Relaxed surfaces of HgS (C2/c)

Miller indices refer to the conventional cell with roughly a = 7.4 Å, b = 4.3 Å, c = 13.5 Å, beta = 105.9°. A slab's termination, or an adsorbate's site, needn't be the most stable one. Unless it was free, the lattice is the bulk crystal's, which may come from another functional.

A (110) slab (12 Hg and 12 S atoms), relaxed in r2SCAN:
24
Lattice="4.2425 0 0 -1.3487 13.0586 0 0 0 25.2946" pbc="T T F"
S 3.12 10.665 7.03
Hg 1.517 9.084 7.744
S 0.092 7.324 8.442
Hg 1.603 5.616 9.042
Hg -1.144 12.006 8.951
S 3.082 3.842 9.495
Hg 1.608 2.153 10.23
S 0.087 0.419 10.786
S 1.051 10.183 10.764
Hg -0.527 8.492 11.319
S 2.249 6.822 12.148
Hg -0.477 5.075 12.647
Hg 0.97 11.605 12.647
S 1.039 3.329 13.146
Hg 3.815 1.659 13.976
S 3.201 9.732 14.508
S 0.888 13.026 14.531
Hg 1.679 7.998 15.064
S 0.206 6.308 15.8
Hg 1.685 4.535 16.253
Hg 3.084 11.204 16.343
S 3.196 2.826 16.852
Hg 1.771 1.067 17.55
S -1.181 12.545 18.265

A (100) slab (12 Hg and 12 S atoms), relaxed in r2SCAN:
24
Lattice="4.3077 0 0 0 13.3754 0 0 0 23.8328" pbc="T T F"
S 1.499 3.45 7.02
S 2.809 10.138 7.02
Hg 0.011 4.773 8.273
Hg 4.297 11.46 8.273
Hg 1.41 1.543 8.372
Hg 2.898 8.231 8.372
S 2.964 6.209 9.583
S 1.344 12.897 9.583
S 3.557 2.56 10.611
S 0.751 9.248 10.611
Hg 3.672 0.59 11.916
Hg 2.154 3.934 11.916
Hg 0.636 7.278 11.916
Hg 2.154 10.622 11.916
S 0.751 5.308 13.222
S 3.557 11.996 13.222
S 1.344 1.659 14.249
S 2.964 8.347 14.249
Hg 2.898 6.325 15.461
Hg 1.41 13.013 15.461
Hg 4.297 3.095 15.56
Hg 0.011 9.783 15.56
S 2.809 4.418 16.813
S 1.499 11.106 16.813

A (112) slab (16 Hg and 16 S atoms), relaxed in r2SCAN:
32
Lattice="4.2425 0 0 -1.48 15.841 0 0 0 24.6332" pbc="T T F"
S 0.23 0.276 6.442
Hg 1.575 2.134 6.988
S 3.026 3.933 7.42
Hg 1.541 5.719 7.818
S 0.038 7.507 8.12
Hg -0.205 14.889 8.134
Hg 1.465 9.391 8.305
S 3.12 11.077 8.393
S 0.773 13.932 10.049
S 0.891 1.792 10.517
Hg 2.102 15.825 10.645
Hg 2.958 11.534 10.701
Hg 3.655 3.614 10.767
S 2.153 5.419 11.082
Hg -0.627 7.304 11.243
S 0.976 9.017 11.608
S 2.756 11.973 13.025
Hg 0.116 13.686 13.39
S 1.579 15.57 13.551
Hg 1.557 1.534 13.866
Hg 0.774 9.456 13.932
Hg 1.63 5.165 13.988
S 0.078 3.357 14.116
S 2.96 7.057 14.585
S 0.612 9.912 16.24
Hg 2.267 11.598 16.328
Hg -0.305 6.101 16.499
S -0.548 13.483 16.513
Hg 2.191 15.27 16.815
S 2.187 1.216 17.213
Hg 3.637 3.014 17.645
S 0.74 4.873 18.191

A (201) slab (32 Hg and 32 S atoms), relaxed in r2SCAN:
64
Lattice="8.6154 0 0 -2.1539 14.7247 0 0 0 26.9952" pbc="T T F"
S 2.808 12.048 7.023
S -1.561 12.005 7.072
Hg 3.029 9.808 7.65
Hg 7.067 9.78 7.808
Hg 0.83 7.329 8.043
S 3.167 7.477 8.007
S 7.113 7.446 8.189
S 8.021 3.752 8.602
Hg -0.048 12.929 8.616
Hg 4.296 12.998 8.573
S 3.688 3.704 8.662
Hg 3.584 1.53 9.524
Hg 7.931 1.589 9.501
Hg 6.506 4.746 10.106
Hg 2.256 4.722 10.231
S 1.336 13.995 10.217
S 5.648 14.058 10.206
S 0.666 10.179 10.334
S 4.956 10.216 10.269
Hg 4.994 7.974 11.018
Hg 0.672 7.999 11.272
S 5.146 5.752 11.775
Hg 6.415 11.22 11.841
S 1.392 1.988 11.902
S 5.73 1.995 11.899
S 0.867 5.725 11.884
Hg 2.115 11.245 11.868
Hg -0.676 14.477 12.683
Hg 3.679 14.493 12.691
Hg -0.019 3.006 13.495
Hg 4.327 3.013 13.5
S 2.973 8.501 13.531
S 7.251 8.483 13.516
S -0.819 12.243 13.464
S 3.519 12.26 13.48
Hg 2.83 6.267 14.312
Hg 7.091 6.251 14.304
S 3.441 0.294 15.112
S 2.916 4.031 15.094
S 7.194 4.024 15.097
Hg 0.038 9.499 15.128
S 7.777 0.267 15.22
Hg 4.354 9.524 15.154
Hg 1.482 12.744 15.724
Hg 5.775 12.77 15.978
S 5.813 10.528 16.726
S 1.488 10.565 16.661
Hg 2.052 1.297 16.764
S 0.818 6.748 16.779
S 5.122 6.685 16.79
Hg 6.417 1.273 16.889
Hg 4.992 4.43 17.494
Hg 0.724 4.489 17.471
S 0.619 2.315 18.334
S 4.902 2.267 18.393
Hg 6.473 7.746 18.422
Hg 2.202 7.814 18.38
S 3.657 13.298 18.806
S -1.013 13.267 18.988
Hg 1.324 13.415 18.952
Hg 3.702 10.964 19.187
Hg -0.875 10.936 19.345
S 3.715 8.739 19.923
S -0.654 8.696 19.972
